Relaxed structures: P63/mmc Mo2GaC(0001) on P-3m1 SrZn2P2(0001)

7 cells of Mo2GaC(0001) on 4 of SrZn2P2(0001), with [1-540] along [11-20]; the film is strained by +0.9% and +0.9% in the plane and −1.2% along its normal. The learned potential PET-MAD placed the film on the substrate, for up to three pairs of terminations. DFT then relaxed up to 6 Å on each side of the interface, with the rest of the substrate held and the rest of the film rigid, and the same atoms of each slab alone.

The interface (14 C, 14 Ga, 28 Mo, 32 P, 16 Sr and 32 Zn atoms), relaxed in r2SCAN+rVV10:
136
Lattice="8.1361 0 0 -4.0681 7.0461 0 0 0 53.76" pbc="T T F"
Zn 2.032 1.176 7.424
Zn 6.1 1.176 7.424
Zn -0.002 4.699 7.424
Zn 4.066 4.699 7.424
P -0.003 2.349 7.771
P 4.065 2.349 7.771
P -2.037 5.872 7.771
P 2.031 5.872 7.771
Sr 4.066 0.001 9.837
Sr 8.134 0.001 9.837
Sr 2.032 3.524 9.837
Sr 6.1 3.524 9.837
P 2.033 1.174 11.772
P 6.101 1.174 11.772
P -0.001 4.697 11.772
P 4.067 4.697 11.772
Zn 0 2.349 12.436
Zn 4.068 2.349 12.436
Zn -2.034 5.872 12.436
Zn 2.034 5.872 12.436
Zn 2.034 1.174 14.279
Zn 6.102 1.174 14.279
Zn 0 4.697 14.279
Zn 4.068 4.697 14.279
P 0 2.349 14.946
P 4.068 2.349 14.946
P -2.034 5.872 14.946
P 2.034 5.872 14.946
Sr 0 0 16.897
Sr 4.068 0 16.897
Sr -2.034 3.523 16.897
Sr 2.034 3.523 16.897
P 2.034 1.174 18.848
P 6.102 1.174 18.848
P 0 4.697 18.848
P 4.068 4.697 18.848
Zn 0 2.349 19.515
Zn 4.068 2.349 19.515
Zn -2.034 5.872 19.515
Zn 2.034 5.872 19.515
Zn 2.034 1.174 21.358
Zn 6.102 1.174 21.358
Zn 0 4.697 21.358
Zn 4.068 4.697 21.358
P 0 2.349 22.025
P 4.068 2.349 22.025
P -2.034 5.872 22.025
P 2.034 5.872 22.025
Sr 0 0 23.976
Sr 4.068 0 23.976
Sr -2.034 3.523 23.976
Sr 2.034 3.523 23.976
P 2.034 1.174 25.927
P 6.102 1.174 25.927
P 0 4.697 25.927
P 4.068 4.697 25.927
Zn 0 2.349 26.594
Zn 4.068 2.349 26.594
Zn -2.034 5.872 26.594
Zn 2.034 5.872 26.594
Zn 2.034 1.174 28.437
Zn 6.102 1.174 28.437
Zn 0 4.697 28.437
Zn 4.068 4.697 28.437
P 0.004 2.346 29.064
P 4.068 2.335 29.115
P -2.019 5.873 29.116
P 2.028 5.878 29.118
Sr 0.011 0.059 31.009
Sr -1.986 3.481 31.004
Sr 1.976 3.5 31.007
Sr 0.001 7.045 31.187
P 4.069 4.693 32.688
P 6.154 1.101 33.326
P 2.073 1.242 33.324
P -0.085 4.685 33.318
Zn -0.001 2.347 33.417
Zn -2.354 5.984 33.449
Zn 4.346 2.571 33.451
Zn 2.094 5.519 33.454
Mo 4.055 4.672 35.371
Mo 0.65 0.714 35.535
Mo 6.378 2.574 35.547
Mo 1.081 3.75 35.543
Mo 3.374 1.64 35.608
Mo -1.093 5.613 35.625
Mo 1.774 6.816 35.617
C 2.889 3.39 36.596
C -2.365 4.313 36.58
C 3.534 6.357 36.588
C 2.295 0.263 36.725
C 5.179 1.386 36.737
C 0.001 2.347 36.725
C 0.657 5.383 36.737
Mo 6.985 0.997 37.843
Mo 1.765 2.018 37.824
Mo 4.613 3.065 37.816
Mo -0.584 4.029 37.841
Mo 2.406 5.042 37.81
Mo -2.932 5.955 37.807
Mo 4.059 0 37.871
Ga 0.571 0.673 39.913
Ga 3.477 1.68 39.913
Ga 6.383 2.686 39.913
Ga 1.152 3.693 39.913
Ga 4.058 4.699 39.913
Ga -1.173 5.706 39.913
Ga 1.733 6.713 39.913
Mo 4.059 0.005 41.983
Mo 6.965 1.011 41.983
Mo 1.734 2.018 41.983
Mo 4.64 3.025 41.983
Mo -0.59 4.031 41.983
Mo 2.316 5.038 41.983
Mo -2.915 6.044 41.983
C 2.314 0.341 43.147
C 5.22 1.348 43.147
C -0.011 2.354 43.147
C 2.895 3.361 43.147
C -2.335 4.367 43.147
C 0.57 5.374 43.147
C 3.476 6.38 43.147
Mo 0.572 0.677 44.294
Mo 3.478 1.684 44.294
Mo 6.384 2.69 44.294
Mo 1.153 3.697 44.294
Mo 4.059 4.703 44.294
Mo -1.171 5.71 44.294
Mo 1.734 6.716 44.294
Ga 4.067 0.006 46.368
Ga 6.973 1.012 46.368
Ga 1.742 2.019 46.368
Ga 4.648 3.025 46.368
Ga -0.583 4.032 46.368
Ga 2.323 5.038 46.368
Ga -2.907 6.045 46.368

The strained slab of P63/mmc Mo2GaC(0001) alone (14 C, 14 Ga and 28 Mo atoms), relaxed in r2SCAN+rVV10:
56
Lattice="8.1361 0 0 -4.0681 7.0461 0 0 0 24" pbc="T T F"
Mo 0.58 0.646 6.611
Mo 3.486 1.653 6.611
Mo 6.391 2.659 6.611
Mo 1.161 3.666 6.611
Mo 4.067 4.672 6.611
Mo -1.164 5.679 6.611
Mo 1.742 6.685 6.611
C 2.332 0.307 7.682
C 5.238 1.314 7.682
C 0.008 2.321 7.682
C 2.913 3.327 7.682
C -2.317 4.334 7.682
C 0.589 5.34 7.682
C 3.495 6.347 7.682
Mo 6.998 0.978 8.863
Mo 1.768 1.985 8.863
Mo 4.674 2.991 8.863
Mo -0.556 3.998 8.863
Mo 2.349 5.004 8.863
Mo -2.881 6.011 8.863
Mo 0.025 7.018 8.863
Ga 0.587 0.647 10.943
Ga 3.493 1.654 10.943
Ga 6.399 2.66 10.943
Ga 1.168 3.667 10.943
Ga 4.074 4.674 10.943
Ga -1.156 5.68 10.943
Ga 1.75 6.687 10.943
Mo 6.981 0.986 13.014
Mo 1.751 1.992 13.014
Mo 4.657 2.999 13.014
Mo -0.574 4.005 13.014
Mo 2.332 5.012 13.014
Mo -2.898 6.019 13.014
Mo 0.007 7.025 13.014
C 2.33 0.315 14.178
C 5.236 1.322 14.178
C 0.006 2.328 14.178
C 2.911 3.335 14.178
C -2.319 4.342 14.178
C 0.587 5.348 14.178
C 3.493 6.355 14.178
Mo 0.589 0.651 15.325
Mo 3.494 1.658 15.325
Mo 6.4 2.664 15.325
Mo 1.17 3.671 15.325
Mo 4.075 4.677 15.325
Mo -1.155 5.684 15.325
Mo 1.751 6.691 15.325
Ga 6.989 0.986 17.398
Ga 1.758 1.993 17.398
Ga 4.664 2.999 17.398
Ga -0.566 4.006 17.398
Ga 2.34 5.013 17.398
Ga -2.891 6.019 17.398
Ga 0.015 7.026 17.398
